Relaxed structures: amorphous SiO2/HfO2 with an oxide layer of 75% Ta and 25% Po

Each slab has the added oxide between SiO2 below and HfO2 above. Learned potentials melted, quenched and relaxed it. DFT then relaxed only its middle, for up to 12 steps.

A slab (Hf24O115Po2Si24Ta6), relaxed in r2SCAN:
171
Lattice="10.5 0 0 0 10.5 0 0 0 30" pbc="T T F"
O 6.674 5.241 5.441
O 9.338 4.465 5.582
O 5.724 2.921 5.685
O 8.583 6.984 5.67
O 5.652 0.36 5.814
O 3.814 4.537 5.896
O 0.122 8.522 5.913
O 7.84 9.416 5.909
O 0.932 2.723 5.957
Si 5.435 4.437 6.14
Si 8.158 5.497 6.071
O 5.369 8.294 6.061
O 1.144 0.239 6.155
O 3.397 1.702 6.248
O 3.029 6.829 6.277
Si 9.041 8.372 6.327
Si 5.002 1.686 6.431
Si 0.051 3.935 6.535
Si 6.322 9.556 6.475
Si 1.845 1.586 6.658
O 1.177 5.092 6.758
O 2.973 9.179 6.802
Si 1.333 9.261 6.759
Si 2.759 5.348 6.859
Si 4.019 7.942 6.893
O 5.596 4.886 7.702
O 8.157 5.403 7.698
O 9.838 3.473 7.93
O 8.956 8.503 7.949
O 5.412 1.902 7.976
O 6.14 9.698 8.093
O 1.737 1.59 8.278
O 4.577 7.365 8.329
O 0.969 8.95 8.316
O 3.217 5.222 8.441
Si 8.679 4.283 8.748
Si 4.744 5.787 8.755
O 9.903 0.354 9.011
Si 9.995 9.21 8.961
O 7.448 3.324 9.207
Si 6.193 2.35 9.295
Si 0.775 1.144 9.56
Si 5.96 10.057 9.631
O 6.691 0.968 9.975
O 4.386 10.225 9.968
O 9.15 4.971 10.107
O 5.064 3.065 10.194
O 5.282 5.865 10.28
O 9.933 8.434 10.35
O 1.797 0.215 10.431
O 6.759 8.958 10.509
O 0.152 2.186 10.654
Si 3.268 0.114 11.088
Si 4.743 2.74 11.741
Si 8.835 5.022 11.7
O 3.647 1.555 11.789
Si 9.833 7.971 11.878
O 7.257 5.056 12.113
O 9.498 6.419 12.134
Si 7.054 8.916 12.101
Si 10.013 2.229 12.179
Ta 5.502 5.941 12.175
O 3.327 9.441 12.191
O 8.615 1.365 12.289
O 9.563 3.78 12.429
O 4.34 4.187 12.361
O 6.111 2.326 12.484
O 8.604 8.825 12.496
O 6.226 7.64 12.628
O 0.733 8.223 12.626
O 3.798 6.558 12.716
O 6.485 10.27 12.784
Si 7.177 1.235 13.02
O 0.565 1.721 13.282
O 1.558 5.878 13.789
Ta 3.304 5.148 14.046
Si 1.118 7.437 13.991
Po 3.864 9.399 14.152
O 3.059 3.263 14.262
O 5.254 5.499 14.442
O 2.719 0.448 14.584
O 7.202 1.459 14.611
O 2.386 8.169 14.709
Ta 1.713 2.13 14.873
O 10.293 7.5 14.922
O 0.484 3.573 15.216
Po 6.894 3.274 15.547
O 5.123 8.044 15.789
O 3.262 5.529 15.936
Ta 4.945 6.363 16.412
O 8.604 2.809 16.452
O 2.058 1.974 16.677
O 8.792 5.828 16.722
Hf 10.098 4.258 16.795
Ta 9.911 7.605 16.785
O 6.067 2.424 17.096
O 6.327 5.223 17.054
O 8.403 8.752 17.054
O 0.749 5.973 17.21
O 0.842 8.669 17.267
O 4.038 6.718 18.146
O 0.774 3.643 18.325
O 6.348 0.144 18.476
O 3.487 0.307 18.546
O 8.774 0.412 18.51
Hf 7.518 1.984 18.525
O 6.577 7.496 18.53
O 0.934 0.45 18.58
O 3.432 3.805 18.575
O 8.602 3.878 18.633
Hf 2.198 5.5 18.584
Hf 7.734 5.791 18.637
Hf 2.2 2.039 18.738
O 9.282 7.246 18.759
Ta 7.565 9.21 18.82
Hf 2.037 9.285 18.831
O 1.808 7.323 19.274
O 6.005 2.239 19.858
O 6.069 5.386 19.872
Hf 4.869 0.281 19.998
Hf 4.946 7.248 19.989
Hf 10.087 0.432 20.085
Hf 4.735 3.837 20.101
Hf 10.044 3.762 20.13
O 0.882 5.313 20.221
Hf 0.038 7.179 20.279
O 6.02 9.04 20.268
O 0.785 2.145 20.356
O 3.542 9.009 20.401
O 0.683 9.185 20.36
O 8.61 9.227 20.447
O 3.518 2.032 20.508
O 8.686 2.071 20.494
O 3.571 5.61 20.523
O 8.803 5.592 20.555
O 4.624 0.314 22.178
O 9.875 0.323 22.182
O 4.618 3.817 22.173
O 9.869 3.831 22.179
O 4.625 7.312 22.181
O 9.877 7.337 22.19
O 2.094 0.321 22.374
O 7.344 0.321 22.378
O 2.088 3.82 22.366
O 7.341 3.827 22.372
O 2.095 7.323 22.377
O 7.347 7.325 22.385
Hf 3.205 2.071 22.655
Hf 8.454 2.076 22.659
Hf 3.209 5.57 22.656
Hf 8.459 5.575 22.669
Hf 3.21 9.071 22.661
Hf 8.463 9.076 22.673
Hf 0.621 0.324 23.767
Hf 5.87 0.319 23.766
Hf 0.621 3.824 23.762
Hf 5.867 3.82 23.761
Hf 0.626 7.325 23.772
Hf 5.872 7.318 23.769
O 4.569 2.071 24.131
O 9.82 2.083 24.133
O 4.574 5.563 24.134
O 9.828 5.58 24.142
O 4.575 9.067 24.139
O 1.764 2.075 24.184
O 7.011 2.072 24.184
O 1.771 5.57 24.183
O 7.016 5.568 24.193
O 1.77 9.076 24.19
O 7.016 9.072 24.195
O 9.826 9.083 24.153

A slab (Hf24O115Po2Si24Ta6), relaxed in r2SCAN:
171
Lattice="10.5 0 0 0 10.5 0 0 0 29" pbc="T T F"
O 9.456 5.36 5.008
O 6.75 5.894 5.029
O 4.896 7.964 5.003
O 4.37 0.25 5.304
O 0.571 7.324 5.304
O 1.628 4.806 5.39
O 2.514 9.02 5.405
O 4.18 5.397 5.462
Si 5.356 6.507 5.622
O 3.513 2.834 5.749
Si 0.357 5.767 5.743
Si 4.083 9.208 5.728
O 6.089 2.103 5.77
Si 8.049 5.33 5.834
O 0.042 10.028 5.758
Si 1.043 8.726 5.964
Si 4.574 1.642 6.122
Si 3.06 4.377 6.062
O 7.927 3.803 6.343
O 8.487 1.21 6.54
Si 7.349 2.369 6.751
Si 9.803 0.37 6.962
O 8.207 6.273 7.155
O 5.62 6.753 7.205
O 4.476 9.098 7.309
O 0.142 5.611 7.364
O 1.114 8.47 7.556
O 4.504 1.344 7.726
O 0.369 1.413 7.666
O 2.906 4.525 7.686
Si 4.758 7.742 8.143
O 9.441 9.755 8.091
O 6.78 2.412 8.287
Si 9.351 6.058 8.269
O 3.315 7.041 8.309
Si 0.017 8.71 8.714
Si 5.519 1.625 8.91
Si 2.83 5.604 8.882
Si 1.247 1.402 9.116
O 9.659 7.403 9.055
O 2.176 2.714 9.293
O 8.849 4.94 9.339
O 2.329 0.158 9.409
O 5.974 0.229 9.552
O 5.356 8.019 9.585
O 1.5 5.973 9.758
O 3.708 4.791 9.996
O 4.775 2.464 10.059
O 0.562 9.208 10.159
Si 3.359 3.217 10.279
O 0.248 1.464 10.39
O 8.337 0.63 10.472
O 7.337 6.69 10.522
Si 7.909 5.185 10.641
Si 2.094 9.585 10.669
Si 6.867 0.171 10.895
Si 6.193 7.731 10.933
O 6.793 4.102 10.951
O 2.621 8.035 10.966
Si 1.708 6.681 11.223
Si 9.544 1.155 11.404
O 6.784 9.153 11.442
O 3.08 2.909 11.832
O 0.296 7.156 11.825
O 6.261 1.15 12.025
O 8.923 5.308 11.952
O 2.679 10.371 11.995
O 5.288 7.169 12.135
O 9.082 2.414 12.272
O 2.22 5.551 12.269
O 9.812 10.431 12.448
Hf 5.93 3.224 12.543
Si 9.608 6.596 12.741
O 0.755 3.36 13.146
O 4.543 4.641 13.183
O 8.71 7.82 13.195
Ta 2.495 3.983 13.366
Po 4.348 10.489 13.373
O 7.405 3.784 13.623
Ta 9.4 3.81 13.619
O 4.842 1.886 13.886
Ta 4.753 6.627 13.902
O 10.088 5.721 14.036
Ta 9.482 9.463 14.037
O 3.059 7.143 14.187
O 0.601 8.556 14.466
O 5.434 8.315 14.72
O 3.214 0.255 15.002
O 1.84 4.922 14.996
O 10.241 0.343 15.145
O 2.956 3.021 15.19
O 7.964 9.521 15.15
O 9.392 3.157 15.292
O 5.529 5.613 15.276
Hf 1.237 6.841 15.486
Po 7.915 1.583 15.908
Hf 1.491 10.127 15.874
O 6.021 0.396 15.984
Hf 4.578 2.069 16.137
O 6.436 3.091 16.116
Si 2.587 4.326 16.35
Ta 6.366 8.897 16.355
O 7.049 7.115 16.609
O 2.14 8.371 16.598
O 10.216 7.032 16.712
O 2.696 6.011 16.753
Ta 6.281 5.086 16.966
O 4.116 3.929 17.066
O 1.441 3.933 17.441
O 1.218 0.355 17.58
O 8.113 5.223 17.566
O 4.14 1.096 17.716
O 4.907 8.857 17.656
O 8.298 1.39 17.805
O 7.617 9.12 17.889
O 5.02 6.119 17.954
Hf 8.855 7.313 18.031
Hf 3.383 7.411 18.038
O 6.263 3.815 18.597
O 9.841 8.901 18.997
Hf 4.352 10.395 19.242
O 2.785 8.868 19.26
Hf 8.227 10.46 19.282
Hf 1.26 4.206 19.404
Hf 4.563 4.645 19.442
Hf 1.031 10.079 19.392
Hf 8.154 4.504 19.487
O 9.878 3.548 19.555
O 2.856 6.041 19.572
O 9.417 6.191 19.639
O 6.295 0.514 19.785
O 2.996 3.437 19.753
O 2.717 0.775 19.935
O 9.934 0.806 19.916
O 6.411 5.852 20.004
O 1.072 4.867 21.496
O 4.579 4.868 21.498
O 8.073 4.864 21.499
O 1.072 10.117 21.495
O 4.582 10.117 21.497
O 8.073 10.115 21.5
O 1.072 2.14 21.688
O 4.574 2.142 21.69
O 8.071 2.14 21.696
O 1.074 7.392 21.688
O 4.576 7.392 21.691
O 8.075 7.391 21.693
Hf 2.824 1.028 21.979
Hf 6.323 1.024 21.985
Hf 9.822 1.025 21.982
Hf 2.825 6.278 21.979
Hf 6.325 6.275 21.983
Hf 9.823 6.276 21.981
Hf 1.073 3.612 23.077
Hf 4.574 3.611 23.08
Hf 8.073 3.611 23.083
Hf 1.076 8.861 23.078
Hf 4.577 8.861 23.08
Hf 8.076 8.861 23.082
O 2.823 4.904 23.449
O 2.825 10.154 23.448
O 2.822 2.464 23.503
O 6.321 2.461 23.51
O 9.824 2.463 23.507
O 6.323 4.902 23.456
O 9.822 4.903 23.454
O 2.825 7.714 23.505
O 6.325 7.71 23.509
O 9.827 7.713 23.506
O 6.324 10.152 23.458
O 9.824 10.153 23.455

A slab (Hf24O115Po2Si24Ta6), relaxed in r2SCAN:
171
Lattice="10.5 0 0 0 10.5 0 0 0 30" pbc="T T F"
O 3.771 7.743 5.389
O 9.585 5.311 5.493
O 9.465 2.635 5.616
O 9.933 0.17 5.667
O 1.26 6.575 5.666
O 5.697 9.625 5.67
O 1.648 9.165 5.767
O 7.476 1.032 6.03
O 9.752 8.157 6.046
Si 2.315 7.725 6.085
Si 10.224 6.617 6.231
O 6.062 6.858 6.16
Si 5.131 8.196 6.176
Si 9.016 1.282 6.383
O 4.958 1.707 6.366
Si 9.757 3.975 6.421
Si 0.182 9.459 6.383
Si 6.038 0.501 6.493
O 5.662 4.224 6.735
O 0.708 3.971 7.138
Si 4.71 3.021 7.304
O 3.136 3.356 7.332
Si 5.891 5.716 7.334
O 8.655 4.036 7.609
O 2.402 7.455 7.696
O 4.741 8.423 7.747
O 9.818 6.382 7.802
O 9.345 1.273 8.004
O 0.458 9.829 7.959
O 6.136 0.165 8.052
Si 1.774 3.389 8.203
O 4.539 5.926 8.226
O 7.151 5.95 8.323
Si 8.667 5.42 8.443
Si 3.788 7.325 8.502
O 1.317 1.88 8.634
Si 0.189 0.711 8.793
O 5.104 2.772 8.849
Si 6.146 0.054 9.616
O 1.834 4.18 9.697
O 8.889 5.297 9.997
O 4.574 10.233 9.974
O 3.728 7.665 10.063
O 6.797 1.449 10.179
O 0.221 0.228 10.347
Si 5.693 2.622 10.311
O 7.028 9.392 10.309
O 6.107 4.109 10.812
Si 3.974 9.045 10.888
Si 1.463 3.899 11.324
O 4.699 1.964 11.38
O 10.338 3.771 11.373
O 2.46 9.416 11.383
Si 9.314 5.035 11.51
Si 0.942 10.015 11.613
O 2.332 2.613 11.754
Si 6.761 9.189 11.911
O 5.146 8.783 12.013
O 9.925 6.434 12.054
O 10.477 8.886 12.277
O 7.848 8.077 12.358
O 8.08 4.706 12.468
Si 3.742 2.476 12.568
Ta 6.172 4.511 12.664
O 1.644 4.84 12.691
O 6.991 0.022 12.772
O 1.267 0.537 12.815
Si 9.392 7.772 12.781
O 4.346 3.94 12.967
O 5.852 6.249 13.289
O 9.386 0.912 13.508
O 6.633 2.847 13.509
O 3.824 1.476 13.833
Si 0.39 1.211 14.02
Ta 7.614 1.373 14.059
O 0.736 2.763 14.152
Si 1.11 4.36 14.204
O 9.34 7.635 14.412
O 4.042 7.91 14.486
Po 2.452 9.171 14.481
O 10.213 5.11 14.621
Ta 5.592 7.028 15.049
O 0.825 0.322 15.321
O 6.467 0.563 15.326
O 2.244 4.551 15.312
O 8.511 2.357 15.443
O 7.274 5.866 15.44
Hf 4.556 1.41 15.747
Ta 9.163 6.26 15.784
O 1.558 7.957 15.762
O 6.413 8.473 15.98
O 3.32 10.111 15.998
O 5.179 3.259 16.209
O 4.844 5.793 16.17
O 2.862 2.061 16.59
O 0.361 6.017 16.939
Hf 3.237 4.063 16.984
O 8.632 4.621 16.981
Hf 6.447 4.666 17.143
Ta 6.724 10 17.208
Hf 1.722 0.486 17.276
O 8.2 0.589 17.444
Hf 8.937 2.491 17.353
O 5.224 0.489 17.548
O 8.759 7.139 17.513
Ta 1.563 7.382 17.615
O 2.884 6.049 17.708
O 0.247 1.656 17.822
O 0.97 9.187 18.127
O 6.323 6.359 18.349
O 7.233 3.112 18.367
O 4.782 4.406 18.511
O 3.514 8.261 18.533
O 2.322 3.501 18.671
Hf 9.686 5.652 18.692
O 6.836 9.11 18.843
O 9.989 3.728 18.892
O 2.691 0.522 19.082
Hf 4.388 6.443 19.078
O 0.629 6.932 19.291
Hf 7.269 7.462 19.833
Hf 0.445 2.221 19.897
O 8.082 5.451 19.979
O 10.45 0.326 20.086
Po 3.743 9.631 20.08
Hf 3.662 3.634 20.244
Hf 0.233 8.962 20.246
Hf 7.436 3.546 20.358
O 3.382 5.529 20.419
O 5.462 7.507 20.652
O 9.041 7.95 20.7
O 9.007 2.471 20.816
O 5.566 2.856 20.76
O 2.15 8.593 20.777
O 2.121 2.478 20.925
O 0.309 3.885 22.475
O 3.814 3.884 22.469
O 7.313 3.885 22.472
O 0.314 9.136 22.485
O 3.816 9.136 22.485
O 7.317 9.139 22.486
O 0.313 1.358 22.672
O 3.813 1.357 22.672
O 7.314 1.357 22.679
O 0.315 6.61 22.673
O 3.815 6.61 22.668
O 7.314 6.612 22.674
Hf 2.063 2.474 22.955
Hf 5.563 2.473 22.957
Hf 9.063 2.475 22.961
Hf 2.065 7.727 22.966
Hf 5.564 7.728 22.965
Hf 9.065 7.728 22.967
Hf 0.313 5.138 24.059
Hf 3.813 5.137 24.054
Hf 7.312 5.137 24.057
Hf 0.313 10.392 24.068
Hf 3.813 10.391 24.069
Hf 7.314 10.389 24.072
O 2.065 3.845 24.424
O 5.562 3.843 24.426
O 9.06 3.845 24.432
O 2.063 9.098 24.439
O 5.565 9.095 24.441
O 9.066 9.097 24.442
O 2.063 1.041 24.49
O 5.56 1.038 24.493
O 9.065 1.04 24.494
O 2.065 6.286 24.487
O 5.561 6.284 24.486
O 9.063 6.285 24.487

A slab (Hf24O115Po2Si24Ta6), relaxed in r2SCAN:
171
Lattice="10.5 0 0 0 10.5 0 0 0 30" pbc="T T F"
O 0.125 0.099 5.31
O 0.422 7.996 5.367
O 2.744 9.601 5.516
O 8.546 9.056 5.613
O 8.246 1.367 5.734
Si 1.164 9.407 5.775
O 7.656 3.997 5.918
O 8.871 6.288 5.877
Si 9.131 0.048 6.016
Si 9.46 7.758 6.097
O 4.395 0.877 6.466
O 6.388 6.367 6.454
O 4.925 8.612 6.531
Si 7.792 2.586 6.724
Si 7.702 5.45 6.653
Si 3.871 9.848 6.701
O 3.899 6.18 7.174
Si 5.206 7.167 7.214
O 3.931 3.467 7.278
O 6.352 2.299 7.377
O 1.158 9.436 7.387
Si 4.771 2.083 7.51
O 9.299 10.493 7.646
O 9.624 7.905 7.733
O 8.867 2.793 7.935
Si 3.706 4.853 8.11
Si 10.282 9.322 8.193
O 7.91 5.144 8.258
O 3.472 9.816 8.289
O 2.251 5.004 8.808
O 5.641 7.363 8.779
O 4.45 1.598 9.023
Si 8.786 3.986 9.046
O 4.795 4.98 9.348
O 10.276 4.513 9.373
Si 4.197 0.068 9.497
O 10.466 9.564 9.784
O 5.581 9.793 9.78
Si 1.241 4.638 10.04
Si 5.098 6.463 10.005
O 6.912 1.378 10.464
O 8.179 3.558 10.464
O 8.018 9.496 10.605
O 3.756 6.987 10.727
Si 6.656 10.316 10.836
O 3.4 0.066 10.854
O 1.58 3.254 10.87
O 1.328 5.945 11.004
Si 9.502 10.018 11.011
O 6.247 6.358 11.12
O 9.398 1.16 11.168
Si 8.111 2.133 11.242
Si 2.398 6.999 11.639
O 1.879 8.537 11.594
Si 2.489 9.98 12.049
O 1.439 0.733 12.161
Si 1.547 2.37 12.271
O 8.37 7.293 12.396
O 9.89 9.379 12.434
O 6.186 10.317 12.371
Po 5.969 3.811 12.492
Si 6.861 6.778 12.588
O 7.55 2.551 12.717
O 0.218 2.847 13.089
O 2.723 6.471 13.148
O 2.857 2.708 13.155
O 7.038 5.291 13.251
Si 9.486 8.052 13.287
O 5.91 7.763 13.412
O 3.375 9.675 13.356
O 0.262 7.152 13.606
Hf 5.266 9.64 13.932
O 5.227 3.637 14.243
Si 0.015 3.195 14.658
Ta 1.563 6.119 14.671
O 8.825 8.517 14.697
O 0.19 4.801 14.824
O 4.832 1.017 14.866
Hf 3.502 2.975 15.035
O 9.059 2.69 15.141
O 2.811 4.839 15.302
O 1.196 2.457 15.54
O 6.301 9.415 15.706
O 6.941 5.746 16.14
O 1.514 7.387 16.096
Po 7.752 8.119 16.355
O 7.28 1.122 16.479
Si 8.509 2.154 16.566
Ta 5.345 1.005 16.717
O 3.229 1.828 16.731
O 5.398 3.068 16.705
O 1.131 10.076 17.046
O 4.32 9.965 17.211
Ta 1.427 1.479 17.349
O 9.201 9.354 17.272
O 9.81 1.616 17.393
Ta 6.408 4.583 17.371
O 8.048 3.383 17.538
Ta 0.614 8.295 17.528
O 9.778 6.883 17.557
O 4.847 5.558 18.033
O 5.302 1.125 18.764
O 1.061 2.703 18.762
O 2.141 7.918 18.82
O 2.415 0.723 18.928
O 2.382 5.172 19.079
O 7.295 5.2 19.05
O 7.542 8.164 19.051
O 7.827 1.22 19.211
Hf 4.038 10.073 19.159
O 9.913 4.619 19.344
Ta 3.77 6.421 19.307
O 4.707 8.172 19.27
Hf 8.801 9.954 19.276
Hf 9.413 2.635 19.413
Hf 9.103 6.433 19.463
O 10.3 8.504 19.488
O 10.277 0.662 19.884
O 5.423 3.149 20.447
Hf 6.366 1.427 20.569
Hf 1.182 4.569 20.574
O 5.256 6.255 20.614
Hf 1.534 1.412 20.654
Hf 6.338 8.201 20.688
O 5.434 10.074 20.741
O 0.214 6.417 20.812
Hf 1.333 8.101 20.798
Hf 6.505 4.686 20.858
O 0.137 2.891 21.041
O 7.928 3.031 21.021
O 2.433 9.914 21.044
O 2.639 3.037 21.096
O 7.843 6.545 21.135
O 2.763 6.67 21.09
O 7.925 9.758 21.076
O 4.433 1.231 22.701
O 9.686 1.232 22.712
O 4.434 4.738 22.706
O 9.685 4.734 22.713
O 4.433 8.23 22.703
O 9.686 8.229 22.712
O 1.907 1.231 22.899
O 7.158 1.232 22.902
O 1.904 4.734 22.893
O 7.159 4.733 22.903
O 1.903 8.228 22.899
O 7.157 8.232 22.905
Hf 3.023 2.983 23.18
Hf 8.276 2.982 23.193
Hf 3.024 6.482 23.185
Hf 8.275 6.484 23.197
Hf 3.021 9.98 23.183
Hf 8.274 9.982 23.195
Hf 0.441 1.23 24.294
Hf 5.684 1.231 24.287
Hf 0.442 4.731 24.294
Hf 5.687 4.732 24.29
Hf 0.439 8.229 24.297
Hf 5.683 8.231 24.291
O 1.588 2.984 24.71
O 4.391 2.983 24.655
O 6.832 2.982 24.714
O 9.645 2.982 24.667
O 1.588 6.477 24.717
O 4.389 6.49 24.664
O 6.831 6.48 24.718
O 9.643 6.487 24.673
O 1.589 9.979 24.716
O 4.39 9.983 24.656
O 6.832 9.982 24.718
O 9.646 9.983 24.666

A slab (Hf24O115Po2Si24Ta6), relaxed in r2SCAN:
171
Lattice="10.5 0 0 0 10.5 0 0 0 30" pbc="T T F"
O 7.008 1.477 5.41
O 7.602 4.289 5.443
O 7.91 9.407 5.495
O 3.692 1.853 5.61
O 3.615 4.779 5.711
O 8.846 6.849 5.668
O 2.352 7.379 5.786
O 5.194 10.15 5.814
O 0.074 8.82 6.018
O 2.514 9.981 6.112
Si 6.789 10.482 6.054
Si 7.038 2.917 6.18
Si 9.007 8.393 6.221
Si 7.943 5.652 6.315
Si 3.836 0.393 6.364
Si 3.943 3.288 6.365
Si 2.973 6.073 6.533
Si 1.629 8.667 6.506
O 6.534 6.389 6.628
O 5.534 3.272 6.72
O 8.116 2.613 7.346
O 1.665 5.462 7.284
O 4.109 6.675 7.539
O 2.869 3.189 7.594
O 8.678 5.124 7.679
O 6.96 10.434 7.675
O 8.649 8.45 7.819
O 0.127 3.354 7.898
O 3.984 0.674 7.969
Si 5.672 6.67 7.959
Si 1.584 4.051 8.062
O 1.655 8.47 8.133
Si 9.042 3.619 8.194
Si 7.398 9.168 8.595
O 6.181 8.06 8.654
O 5.913 5.393 8.927
Si 4.074 0.535 9.536
Si 2.01 9.007 9.612
O 1.843 4.16 9.668
O 8.855 3.549 9.787
O 3.547 9.535 9.827
O 1.129 10.349 9.946
O 5.527 0.807 10.132
O 7.704 9.366 10.172
O 2.981 1.629 10.286
Si 5.554 4.884 10.408
O 5.117 3.308 10.452
O 1.754 7.898 10.74
Si 2.163 3.171 10.88
O 6.979 4.915 11.139
Si 1.695 0.759 11.163
Si 5.749 2.005 11.243
Si 8.084 3.748 11.199
O 4.465 5.762 11.156
O 0.923 2.181 11.316
O 9.914 8.932 11.343
O 7.323 2.34 11.473
Si 8.325 8.805 11.584
O 10.477 6.378 11.791
Si 0.55 7.884 11.827
O 8.069 7.238 12.018
O 2.847 3.843 12.108
O 2.377 0.044 12.373
O 8.995 4.407 12.377
O 4.975 1.55 12.559
Si 9.108 6.069 12.622
O 7.84 9.794 12.78
Ta 3.792 5.385 12.977
O 0.855 8.379 13.33
O 2.319 6.365 13.509
O 5.106 6.625 13.636
Po 4.266 10.33 13.578
O 8.307 1.689 13.944
Si 7.722 0.163 14.151
O 9.325 6.253 14.185
O 4.388 4.35 14.379
Si 1.806 7.637 14.413
O 7.124 4.453 14.51
O 6.171 0.182 14.69
O 3.447 0.864 14.949
O 2.981 8.585 14.976
Ta 8.476 3.24 15.053
Ta 5.672 5.663 15.248
O 8.368 10.103 15.538
O 6.988 7.035 15.658
O 1.07 7.067 15.738
O 10.183 2.961 15.887
Po 8.938 6.967 16.13
O 7.579 2.482 16.455
O 8.733 5.016 16.546
O 4.346 6.423 16.472
O 2.144 2.139 16.829
Ta 6.989 0.226 16.91
Hf 3.036 0.318 16.881
O 5.984 4.592 16.94
O 1.369 9.687 17.114
Hf 2.392 7.815 17.179
O 5.237 1.101 17.274
O 6.407 9.178 17.508
Ta 0.568 2.611 17.615
O 3.86 9.112 17.683
Ta 7.565 4.001 18.015
O 8.277 0.417 18.301
Hf 4.934 5.824 18.374
O 8.853 7.899 18.486
O 9.347 3.534 18.556
O 1.306 3.95 18.676
O 3.142 6.696 18.697
O 0.971 7.708 18.672
O 0.427 1.082 18.767
O 3.185 0.851 18.893
O 4.173 4.045 18.924
Hf 10.378 9.419 18.878
O 7.166 5.491 19.023
Hf 4.827 2.105 19.075
O 6.769 2.752 19.115
O 5.739 7.314 19.432
Hf 5.158 9.253 19.398
O 5.783 0.644 20.014
Hf 7.76 7.313 20.074
O 1.305 9.492 20.332
Hf 7.838 0.608 20.361
Hf 10.1 4.075 20.4
Hf 2.662 4.216 20.378
Hf 2.194 7.405 20.409
O 6.956 9.15 20.384
Hf 1.952 0.914 20.498
O 1.155 5.598 20.636
O 9.299 9.674 20.629
O 3.689 2.338 20.831
O 1.141 2.715 20.832
O 9.041 5.796 20.827
O 3.772 9.019 20.772
O 8.997 2.312 20.878
O 3.723 5.873 20.901
O 2.534 0.591 22.495
O 7.784 0.574 22.494
O 2.535 4.085 22.488
O 7.784 4.075 22.489
O 2.534 7.593 22.491
O 7.784 7.577 22.492
O 5.064 0.582 22.687
O 10.313 0.584 22.69
O 5.063 4.082 22.684
O 10.313 4.082 22.69
O 5.063 7.585 22.686
O 10.311 7.587 22.691
Hf 3.948 2.333 22.973
Hf 9.199 2.331 22.976
Hf 3.951 5.834 22.969
Hf 9.201 5.831 22.975
Hf 3.947 9.334 22.977
Hf 9.197 9.334 22.979
Hf 1.284 0.587 24.081
Hf 6.533 0.577 24.078
Hf 1.289 4.085 24.076
Hf 6.536 4.077 24.074
Hf 1.286 7.587 24.078
Hf 6.534 7.578 24.077
O 2.582 2.34 24.45
O 7.828 2.326 24.447
O 2.584 5.837 24.442
O 7.833 5.821 24.447
O 0.138 2.336 24.506
O 5.387 2.33 24.501
O 0.144 5.836 24.501
O 5.391 5.831 24.498
O 0.137 9.339 24.507
O 2.579 9.338 24.451
O 5.386 9.33 24.505
O 7.828 9.322 24.453
